Relaxed crystal structures

Ti2NbBi (P4/mmm), relaxed in r2SCAN+rVV10:
{"group": "P4/mmm", "cell": {"a": 3.511, "c": 6.08}, "sites": [["Ti", "2g", 0, 0, 0.2341], ["Nb", "1c", 0.5, 0.5, 0], ["Bi", "1d", 0.5, 0.5, 0.5]]}

CaAu6Bi2 (P3m1), relaxed in r2SCAN+rVV10:
{"group": "P3m1", "cell": {"a": 5.618, "c": 13.847}, "sites": [["Ca", "1a", 0, 0, 0], ["Ca", "1b", "1/3", "2/3", 0.3299], ["Au", "1a", 0, 0, 0.3726], ["Au", "1b", "1/3", "2/3", 0.7084], ["Au", "1c", "2/3", "1/3", 0.0413], ["Au", "3d", 0.1677, 0.8323, 0.5383], ["Au", "3d", 0.5001, 0.4999, 0.8762], ["Au", "3d", 0.8334, 0.1666, 0.2085], ["Bi", "1a", 0, 0, 0.7442], ["Bi", "1b", "1/3", "2/3", 0.0833], ["Bi", "1c", "2/3", "1/3", 0.4244], ["Bi", "1c", "2/3", "1/3", 0.6683]]}

BaSn2Bi (P4/mmm), relaxed in r2SCAN+rVV10:
{"group": "P4/mmm", "cell": {"a": 4.963, "c": 5.074}, "sites": [["Ba", "1a", 0, 0, 0], ["Bi", "1c", 0.5, 0.5, 0], ["Sn", "2e", 0, 0.5, 0.5]]}

Pd6SnBi2 (I4mm), relaxed in r2SCAN+rVV10:
{"group": "I4mm", "cell": {"a": 4.023, "c": 21.122}, "sites": [["Pd", "2a", 0, 0, 0], ["Pd", "2a", 0, 0, 0.3073], ["Pd", "4b", 0, 0.5, 0.0925], ["Pd", "4b", 0, 0.5, 0.407], ["Sn", "2a", 0, 0, 0.4985], ["Bi", "2a", 0, 0, 0.1793], ["Bi", "2a", 0, 0, 0.8109]]}

Pd6SnBi2 (Pnma), relaxed in r2SCAN+rVV10:
{"group": "Pnma", "cell": {"a": 5.64, "b": 13.563, "c": 8.39}, "sites": [["Pd", "4c", 0.1047, 0.25, 0.6975], ["Pd", "8d", 0.0418, 0.5956, 0.712], ["Pd", "4c", 0.1832, 0.25, 0.0563], ["Pd", "8d", 0.1664, 0.5828, 0.0406], ["Sn", "4c", 0.7203, 0.25, 0.1184], ["Bi", "8d", 0.6851, 0.5847, 0.121]]}

Ti2NbBi (P42/mmc), relaxed in r2SCAN+rVV10:
{"group": "P4_2/mmc", "cell": {"a": 5.308, "c": 5.305}, "sites": [["Bi", "2c", 0, 0.5, 0], ["Nb", "2e", 0, 0, 0.25], ["Ti", "4k", 0.2481, 0.5, 0.5]]}
